Relaxed structures: R-3m CuGaO2(01-12) on Ima2 Sr2In2O5(100)

2 cells of CuGaO2(01-12) on 1 of Sr2In2O5(100), with [01-1-1] along [001]; the film is strained by +2.3% and −2.6% in the plane and +0.8% along its normal. The learned potential PET-MAD placed the film on the substrate, for up to three pairs of terminations. DFT then relaxed up to 6 Å on each side of the interface, with the rest of the substrate held and the rest of the film rigid, and the same atoms of each slab alone.

The interface (18 Cu, 18 Ga, 12 In, 66 O and 12 Sr atoms), relaxed in r2SCAN+rVV10:
126
Lattice="5.8194 0 0 0 6.0588 0 0 0 60.48" pbc="T T F"
O 2.901 3.75 7.382
In 2.843 5.621 7.716
O 2.644 0.558 9.4
O 5.486 2.569 9.592
Sr 3.045 2.961 9.775
Sr 0.003 0.275 10.072
O 1.442 4.578 11.402
O 4.338 4.659 11.415
In 5.775 3.071 11.604
In 2.863 0.038 11.747
O 1.397 1.531 11.952
O 4.327 1.492 12.033
Sr 2.935 3.174 13.368
Sr 0.026 5.915 13.368
O 5.522 3.508 13.862
O 2.612 5.58 13.862
In 3.099 0.377 15.634
O 5.189 0.711 15.634
O 2.279 2.318 15.634
In 0.189 2.652 15.634
O 5.522 3.508 17.405
O 2.612 5.58 17.405
Sr 2.935 3.174 17.899
Sr 0.026 5.915 17.899
O 4.338 1.479 19.33
O 1.429 1.55 19.33
In 2.86 0 19.597
In 5.77 3.029 19.597
O 1.429 4.509 19.864
O 4.338 4.579 19.864
Sr 0.026 0.144 21.295
Sr 2.935 2.885 21.295
O 2.612 0.479 21.789
O 5.522 2.551 21.789
In 0.189 3.407 23.56
O 2.279 3.741 23.56
O 5.189 5.347 23.56
In 3.099 5.682 23.56
O 2.612 0.479 25.331
O 5.522 2.551 25.331
Sr 5.785 0.143 25.821
Sr 2.949 2.86 25.866
O 1.39 4.537 26.919
In 0.009 3.039 27.372
In 2.795 6.008 27.54
O 4.352 4.5 27.581
O 4.358 1.457 27.748
O 1.465 1.658 27.904
Sr 5.74 0.022 29.397
Sr 3.143 3.009 29.51
O 2.216 5.377 29.503
O 4.374 1.416 30.957
O 4.573 4.49 30.953
In 3.057 5.887 31.267
O 0.85 2.929 32.154
O 0.819 6.033 32.219
Ga 5.412 1.51 32.576
Ga 5.526 4.423 32.576
Cu 2.504 2.945 32.912
O 4.288 2.988 33.359
O 4.214 6.046 33.379
Cu 2.263 0.07 33.518
O 0.201 4.506 34.632
O 0.196 1.476 34.676
Ga 4.853 2.993 35.193
Ga 4.874 6.021 35.195
Cu 1.91 4.436 35.302
Cu 1.89 1.579 35.372
O 3.669 1.494 35.826
O 3.677 4.503 35.813
O 5.387 3.001 37.137
O 5.384 6.023 37.131
Ga 4.215 1.482 37.69
Cu 1.306 2.997 37.687
Ga 4.215 4.511 37.69
Cu 1.306 6.027 37.687
O 3.044 2.992 38.24
O 3.044 6.021 38.24
O 4.671 1.49 39.615
O 4.671 4.519 39.615
Cu 0.592 1.483 40.162
Ga 3.502 2.997 40.165
Cu 0.592 4.512 40.162
Ga 3.502 6.026 40.165
O 2.331 1.477 40.716
O 2.331 4.506 40.716
O 3.957 3.004 42.09
O 3.957 6.034 42.09
Ga 2.788 1.482 42.641
Cu 5.698 2.997 42.638
Ga 2.788 4.511 42.641
Cu 5.698 6.027 42.638
O 1.617 2.992 43.192
O 1.617 6.021 43.192
O 3.243 1.49 44.566
O 3.243 4.519 44.566
Cu 4.984 1.483 45.113
Ga 2.074 2.997 45.116
Cu 4.984 4.512 45.113
Ga 2.074 6.026 45.116
O 0.903 1.477 45.667
O 0.903 4.506 45.667
O 2.53 3.004 47.042
O 2.53 6.034 47.042
Ga 1.36 1.482 47.592
Cu 4.27 2.997 47.589
Ga 1.36 4.511 47.592
Cu 4.27 6.027 47.589
O 0.189 2.992 48.143
O 0.189 6.021 48.143
O 1.867 1.479 49.491
O 1.867 4.509 49.491
Cu 3.615 1.477 50.003
Cu 3.615 4.506 50.003
Ga 0.727 2.995 50.071
Ga 0.727 6.024 50.071
O 5.357 1.479 50.552
O 5.357 4.509 50.552
O 1.17 2.991 52.022
O 1.17 6.02 52.022
Ga 5.654 1.481 52.457
Cu 2.963 2.992 52.461
Ga 5.654 4.511 52.457
Cu 2.963 6.021 52.461
O 4.699 2.995 53.088
O 4.699 6.025 53.088

The strained slab of R-3m CuGaO2(01-12) alone (18 Cu, 18 Ga and 36 O atoms), relaxed in r2SCAN+rVV10:
72
Lattice="5.8194 0 0 0 6.0588 0 0 0 34.56" pbc="T T F"
O 0.856 3.002 6.841
O 0.856 6.032 6.841
Ga 5.715 1.488 7.462
Cu 2.589 3.002 7.458
Ga 5.715 4.517 7.462
Cu 2.589 6.032 7.458
O 4.38 3.002 7.894
O 4.38 6.031 7.894
O 0.197 1.488 9.361
O 0.197 4.517 9.361
Cu 1.937 1.487 9.913
Ga 4.826 3.002 9.851
Cu 1.937 4.517 9.913
Ga 4.826 6.032 9.851
O 3.685 1.487 10.423
O 3.685 4.517 10.423
O 5.366 3.003 11.769
O 5.366 6.033 11.769
Ga 4.204 1.487 12.329
Cu 1.295 3.003 12.327
Ga 4.204 4.517 12.329
Cu 1.295 6.032 12.327
O 3.033 2.997 12.88
O 3.033 6.026 12.88
O 4.66 1.495 14.255
O 4.66 4.524 14.255
Cu 0.581 1.488 14.802
Ga 3.49 3.002 14.805
Cu 0.581 4.517 14.802
Ga 3.49 6.031 14.805
O 2.319 1.482 15.356
O 2.319 4.511 15.356
O 3.946 3.01 16.731
O 3.946 6.039 16.731
Ga 2.776 1.487 17.281
Cu 5.687 3.003 17.278
Ga 2.776 4.517 17.281
Cu 5.687 6.032 17.278
O 1.606 2.997 17.831
O 1.606 6.026 17.831
O 3.232 1.495 19.206
O 3.232 4.524 19.206
Cu 4.973 1.488 19.753
Ga 2.063 3.002 19.756
Cu 4.973 4.517 19.753
Ga 2.063 6.031 19.756
O 0.892 1.482 20.307
O 0.892 4.511 20.307
O 2.518 3.01 21.682
O 2.518 6.039 21.682
Ga 1.349 1.487 22.232
Cu 4.259 3.003 22.229
Ga 1.349 4.517 22.232
Cu 4.259 6.032 22.229
O 0.178 2.997 22.783
O 0.178 6.026 22.783
O 1.856 1.485 24.131
O 1.856 4.514 24.131
Cu 3.604 1.482 24.643
Cu 3.604 4.511 24.643
Ga 0.716 3 24.711
Ga 0.716 6.029 24.711
O 5.346 1.484 25.192
O 5.346 4.514 25.192
O 1.158 2.996 26.662
O 1.158 6.026 26.662
Ga 5.643 1.486 27.097
Cu 2.952 2.997 27.101
Ga 5.643 4.516 27.097
Cu 2.952 6.027 27.101
O 4.687 3.001 27.728
O 4.687 6.03 27.728
